Relaxed crystal structures

Ag5Sn2 (C2/c), relaxed in r2SCAN:
{"group": "C2/c", "cell": {"a": 13.543, "b": 5.199, "c": 7.723, "beta": 94.41}, "sites": [["Ag", "4e", 0, 0.1582, 0.25], ["Ag", "8f", 0.1496, 0.1569, 0.9646], ["Ag", "8f", 0.2116, 0.3288, 0.3145], ["Sn", "8f", 0.0819, 0.3298, 0.6058]]}

Li3Cd3Sn (P63/m), relaxed in r2SCAN:
{"group": "P6_3/m", "cell": {"a": 8.09, "c": 4.809}, "sites": [["Li", "6h", 0.4813, 0.1057, 0.25], ["Cd", "6h", 0.0694, 0.8204, 0.25], ["Sn", "2c", "1/3", "2/3", 0.25]]}

Cs2Au3Sn2 (P21/c), relaxed in r2SCAN:
{"group": "P2_1/c", "cell": {"a": 7.402, "b": 7.948, "c": 9.052, "beta": 110.43}, "sites": [["Cs", "4e", 0.185, 0.1002, 0.4061], ["Au", "2a", 0, 0, 0], ["Au", "4e", 0.441, 0.6726, 0.2888], ["Sn", "4e", 0.3574, 0.6073, 0.5541]]}

Cs2Au3Sn2 (R-3m), relaxed in r2SCAN:
{"group": "R-3m", "cell": {"a": 6.726, "c": 24.083}, "sites": [["Au", "9e", 0.5, 0, 0], ["Sn", "6c", 0, 0, 0.2567], ["Cs", "6c", 0, 0, 0.0862]]}

Au5Sn2 (C2/c), relaxed in r2SCAN:
{"group": "C2/c", "cell": {"a": 14.137, "b": 6.478, "c": 6.961, "beta": 114.65}, "sites": [["Au", "4e", 0, 0.0794, 0.25], ["Au", "8f", 0.1095, 0.2861, 0.0219], ["Au", "8f", 0.2152, 0.0374, 0.4068], ["Sn", "8f", 0.111, 0.2989, 0.6194]]}

Au5Sn2 (C2/m), relaxed in r2SCAN:
{"group": "C2/m", "cell": {"a": 6.685, "b": 4.815, "c": 9.233, "beta": 97.05}, "sites": [["Au", "2a", 0, 0, 0], ["Au", "4i", 0.0425, 0, 0.3046], ["Au", "4i", 0.3192, 0, 0.5665], ["Sn", "4i", 0.3975, 0, 0.1664]]}

Ag5Sn2 (C2/m), relaxed in r2SCAN:
{"group": "C2/m", "cell": {"a": 9.336, "b": 3.203, "c": 9.525, "beta": 78.5}, "sites": [["Ag", "2a", 0, 0, 0], ["Ag", "4i", -0.0432, 0, 0.3087], ["Ag", "4i", 0.3482, 0, 0.562], ["Sn", "4i", 0.2575, 0, 0.1641]]}

ThCu5Sn (Pnma), relaxed in r2SCAN:
{"group": "Pnma", "cell": {"a": 8.295, "b": 5.062, "c": 10.567}, "sites": [["Th", "4c", 0.2495, 0.25, 0.0566], ["Cu", "4c", 0.0688, 0.25, 0.6073], ["Cu", "4c", 0.3216, 0.25, 0.7449], ["Cu", "4c", 0.42, 0.25, 0.5184], ["Cu", "8d", 0.0727, 0.5014, 0.8133], ["Sn", "4c", 0.1351, 0.25, 0.3587]]}

Li3Cd3Sn (R-3m), relaxed in r2SCAN:
{"group": "R-3m", "cell": {"a": 4.768, "c": 41.253}, "sites": [["Cd", "6c", 0, 0, 0.0346], ["Li", "6c", 0, 0, 0.1064], ["Cd", "6c", 0, 0, 0.18], ["Li", "6c", 0, 0, 0.25], ["Li", "6c", 0, 0, 0.321], ["Sn", "6c", 0, 0, 0.393], ["Cd", "6c", 0, 0, 0.4635]]}
